Relaxed surfaces of Hf3GaC2 (P63/mmc)

Miller indices refer to the conventional cell with roughly a = 3.3 Å, c = 19.3 Å. A slab's termination, or an adsorbate's site, needn't be the most stable one. Unless it was free, the lattice is the bulk crystal's, which may come from another functional.

A (0001) slab with CO added as an adsorbate (C13Ga6Hf18O), relaxed in RPBE with the first 27 atoms held:
38
Lattice="0 5.7522 0 -4.9815 2.8761 0 0 0 32.19" pbc="T T F"
Ga 0 0 6.273
Ga -1.661 2.876 6.273
Ga -3.321 5.752 6.273
Hf -3.321 1.917 8.534
Hf 0 1.917 8.534
Hf -1.661 4.793 8.534
C -1.661 0.959 9.724
C -3.321 3.835 9.724
C 0 3.835 9.724
Hf 0 0 11.122
Hf -1.661 2.876 11.122
Hf -3.321 5.752 11.122
C -3.321 1.917 12.52
C 0 1.917 12.52
C -1.661 4.793 12.52
Hf -1.661 0.959 13.696
Hf -3.321 3.835 13.696
Hf 0 3.835 13.696
Ga 0 0 15.994
Ga -1.661 2.876 15.994
Ga -3.321 5.752 15.994
Hf -1.661 0.959 18.291
Hf -3.321 3.835 18.291
Hf 0 3.835 18.291
C -3.321 1.917 19.467
C 0 1.917 19.467
C -1.661 4.793 19.467
Hf -4.979 2.877 20.832
Hf -1.659 2.879 20.888
Hf -3.318 5.753 20.888
C -1.648 0.962 22.249
C -3.353 3.817 22.242
C -4.973 6.721 22.249
Hf -3.385 1.956 23.462
Hf -4.98 4.719 23.462
Hf -1.563 4.85 23.475
C -0.092 5.7 24.761
O -3.963 3.466 25.16

A (0001) slab with CO added as an adsorbate (C13Ga6Hf18O), relaxed in RPBE with the first 27 atoms held:
38
Lattice="0 5.7522 0 -4.9815 2.8761 0 0 0 32.19" pbc="T T F"
Ga 0 0 6.273
Ga -1.661 2.876 6.273
Ga -3.321 5.752 6.273
Hf -3.321 1.917 8.534
Hf 0 1.917 8.534
Hf -1.661 4.793 8.534
C -1.661 0.959 9.724
C -3.321 3.835 9.724
C 0 3.835 9.724
Hf 0 0 11.122
Hf -1.661 2.876 11.122
Hf -3.321 5.752 11.122
C -3.321 1.917 12.52
C 0 1.917 12.52
C -1.661 4.793 12.52
Hf -1.661 0.959 13.696
Hf -3.321 3.835 13.696
Hf 0 3.835 13.696
Ga 0 0 15.994
Ga -1.661 2.876 15.994
Ga -3.321 5.752 15.994
Hf -1.661 0.959 18.291
Hf -3.321 3.835 18.291
Hf 0 3.835 18.291
C -3.321 1.917 19.467
C 0 1.917 19.467
C -1.661 4.793 19.467
Hf -4.975 2.873 20.857
Hf -1.66 2.883 20.857
Hf -3.322 5.751 20.86
C -1.683 6.698 22.154
C -3.298 3.827 22.315
C -4.976 6.735 22.315
Hf -0.058 1.884 23.418
Hf -1.671 4.864 23.435
Hf -3.265 7.626 23.435
C -1.419 1.098 24.853
O -2.557 6.193 25.099
